Relaxed structures: Fm-3m TaC(100) on Fm-3m NbC(100)

1 cell of TaC(100) on 1 of NbC(100), with [01-1] along [011]; the film is strained by +0.4% and +0.4% in the plane and +0.1% along its normal. The learned potential PET-MAD placed the film on the substrate, for up to three pairs of terminations. DFT then relaxed up to 6 Å on each side of the interface, with the rest of the substrate held and the rest of the film rigid, and the same atoms of each slab alone.

The interface (12 C, 6 Nb and 6 Ta atoms), relaxed in r2SCAN+rVV10:
24
Lattice="3.1643 0 0 0 3.1643 0 0 0 38.4" pbc="T T F"
C 0.004 0 6.868
Nb 1.586 1.584 7.085
C 1.584 1.581 9.149
Nb 0.002 0 9.205
C 0 0 11.402
Nb 1.582 1.582 11.402
C 1.582 1.581 13.616
Nb 3.164 3.162 13.666
Nb 1.582 1.583 15.859
C 0 3.164 15.868
C 1.582 1.581 18.113
Nb 3.164 3.162 18.056
Ta 1.582 1.581 20.337
C 0 3.163 20.311
C 1.582 1.581 22.531
Ta 3.164 3.163 22.551
Ta 1.582 1.581 24.735
C 3.164 3.163 24.772
C 1.582 1.581 26.97
Ta 3.164 3.163 26.97
Ta 1.582 1.581 29.139
C 0.001 3.164 29.216
Ta 0.004 0.003 31.272
C 1.586 1.584 31.491

The strained slab of Fm-3m TaC(100) alone (6 C and 6 Ta atoms), relaxed in r2SCAN+rVV10:
12
Lattice="3.1643 0 0 0 3.1643 0 0 0 25.6" pbc="T T F"
C 0.013 0.022 7.187
Ta 1.595 1.604 7.392
Ta 0.014 0.023 9.529
C 1.596 1.605 9.451
C 0.017 0.022 11.716
Ta 1.599 1.604 11.654
Ta 0.013 0.022 13.909
C 1.595 1.604 13.909
Ta 1.596 1.604 16.078
C 0.014 0.022 16.155
Ta 0.017 0.026 18.211
C 1.599 1.606 18.43
